Relaxed structures: I4/mmm In(101) on R-3m Bi4Se3(0001)

7 cells of In(101) on 4 of Bi4Se3(0001), with [12-1] along [1-210]; the film is strained by −2.3% and −2.9% in the plane and +4.3% along its normal. The learned potential PET-MAD placed the film on the substrate, for up to three pairs of terminations. DFT then relaxed up to 6 Å on each side of the interface, with the rest of the substrate held and the rest of the film rigid, and the same atoms of each slab alone.

The interface (Bi16In35Se12), relaxed in r2SCAN+rVV10:
63
Lattice="8.5496 0 0 -4.2748 7.4042 0 0 0 38.4" pbc="T T F"
Se 0.002 0.004 6.608
Se 4.276 0.004 6.608
Se -2.136 3.707 6.608
Se 2.139 3.707 6.608
Bi 0.003 2.473 8.07
Bi 4.278 2.473 8.07
Bi -2.134 6.175 8.07
Bi 2.14 6.175 8.07
Se 2.14 1.237 9.967
Se 6.415 1.237 9.967
Se 0.002 4.94 9.967
Se 4.277 4.94 9.967
Bi 0 0 11.788
Bi 4.275 0 11.788
Bi -2.137 3.702 11.788
Bi 2.137 3.702 11.788
Se 0.002 2.464 13.317
Se 4.282 2.47 13.309
Se -2.131 6.173 13.316
Se 2.139 6.169 13.319
Bi 2.206 1.24 15.875
Bi 6.418 1.222 15.888
Bi 0.043 4.922 15.894
Bi 4.325 4.898 15.859
Bi -4.222 7.39 17.544
Bi -2.095 3.68 17.637
Bi 2.192 3.706 17.639
Bi 0.021 7.375 17.656
In -0.331 3.125 20.629
In 5.083 4.219 20.636
In 5.767 1.064 20.666
In 2.704 2.052 20.658
In 2.067 5.312 20.688
In -1.01 6.271 20.671
In -4.024 7.377 20.73
In 3.798 0.856 23.382
In 0.724 1.961 23.436
In 6.23 3.053 23.372
In 3.16 4.035 23.4
In 0.124 5.119 23.429
In 2.554 7.266 23.437
In -2.965 6.202 23.456
In 1.583 0.635 26.101
In 7.079 1.692 26.101
In 4.026 2.75 26.101
In 0.972 3.808 26.101
In -2.081 4.866 26.101
In 3.415 5.923 26.101
In 0.362 6.981 26.101
In 8.288 0.292 28.872
In 5.234 1.35 28.872
In 2.181 2.408 28.872
In -0.873 3.465 28.872
In 4.624 4.523 28.872
In 1.57 5.581 28.872
In -1.483 6.638 28.872
In 3.393 1.014 31.649
In 0.34 2.072 31.649
In 5.836 3.13 31.649
In 2.783 4.188 31.649
In -0.271 5.245 31.649
In -3.324 6.303 31.649
In 2.172 7.361 31.649

The strained slab of I4/mmm In(101) alone (In35), relaxed in r2SCAN+rVV10:
35
Lattice="8.5496 0 0 -4.2748 7.4042 0 0 0 25.6" pbc="T T F"
In 0.32 0.006 7.461
In 5.816 1.066 7.463
In 2.764 2.121 7.458
In -0.289 3.179 7.455
In 5.208 4.239 7.46
In 2.155 5.295 7.46
In -0.898 6.353 7.462
In 3.925 0.805 10.156
In 0.872 1.863 10.153
In 6.369 2.922 10.153
In 3.315 3.978 10.153
In 0.262 5.035 10.153
In -2.793 6.095 10.154
In 2.704 7.152 10.155
In 1.985 0.486 12.798
In 7.482 1.543 12.798
In 4.428 2.601 12.798
In 1.375 3.659 12.798
In -1.679 4.717 12.798
In 3.818 5.774 12.798
In 0.764 6.832 12.798
In 0.141 0.143 15.569
In 5.637 1.201 15.569
In 2.583 2.259 15.569
In -0.47 3.316 15.569
In 5.026 4.374 15.569
In 1.972 5.432 15.569
In -1.081 6.489 15.569
In 3.796 0.865 18.347
In 0.742 1.923 18.347
In 6.238 2.981 18.347
In 3.185 4.039 18.347
In 0.131 5.096 18.347
In -2.922 6.154 18.347
In 2.574 7.212 18.347

The interface (Bi16In35Se12), relaxed in r2SCAN+rVV10:
63
Lattice="8.5496 0 0 -4.2748 7.4042 0 0 0 38.4" pbc="T T F"
Bi 2.138 1.234 6.627
Bi 6.413 1.234 6.627
Bi 0.001 4.936 6.627
Bi 4.275 4.936 6.627
Bi 0.002 0 8.374
Bi 4.276 0 8.374
Bi -2.136 3.702 8.374
Bi 2.139 3.702 8.374
Se 0.001 2.469 10.97
Se 4.276 2.469 10.97
Se -2.136 6.172 10.97
Se 2.139 6.172 10.97
Bi 2.137 1.234 12.472
Bi 6.412 1.234 12.472
Bi 0 4.936 12.472
Bi 4.275 4.936 12.472
Se 2.155 3.689 14.348
Se -4.252 7.397 14.348
Se -2.131 3.699 14.352
Se 0 7.393 14.354
Bi 0.006 2.439 16.155
Bi 4.28 2.467 16.162
Bi -2.133 6.174 16.16
Bi 2.152 6.166 16.161
Se 2.139 1.229 17.697
Se 6.429 1.223 17.7
Se 0.026 4.928 17.66
Se 4.264 4.916 17.695
In 3.932 0.882 20.632
In 0.837 1.966 20.639
In 3.302 4.052 20.604
In 0.269 5.144 20.64
In 6.353 3.041 20.689
In -2.779 6.197 20.746
In 2.725 7.229 20.656
In 2.034 0.807 23.415
In -1.031 1.814 23.434
In 4.461 2.898 23.449
In 1.4 3.969 23.448
In 3.866 6.039 23.435
In -1.621 5.013 23.461
In 0.811 7.141 23.452
In -0.223 0.463 26.132
In 5.273 1.521 26.132
In 2.22 2.579 26.132
In -0.834 3.636 26.132
In 4.662 4.694 26.132
In 1.609 5.752 26.132
In -1.445 6.809 26.132
In 6.481 0.12 28.903
In 3.428 1.178 28.903
In 0.374 2.236 28.903
In 5.871 3.294 28.903
In 2.817 4.351 28.903
In -0.236 5.409 28.903
In -3.29 6.467 28.903
In 1.587 0.843 31.68
In 7.083 1.9 31.68
In 4.03 2.958 31.68
In 0.976 4.016 31.68
In -2.077 5.074 31.68
In 3.419 6.131 31.68
In 0.365 7.189 31.68
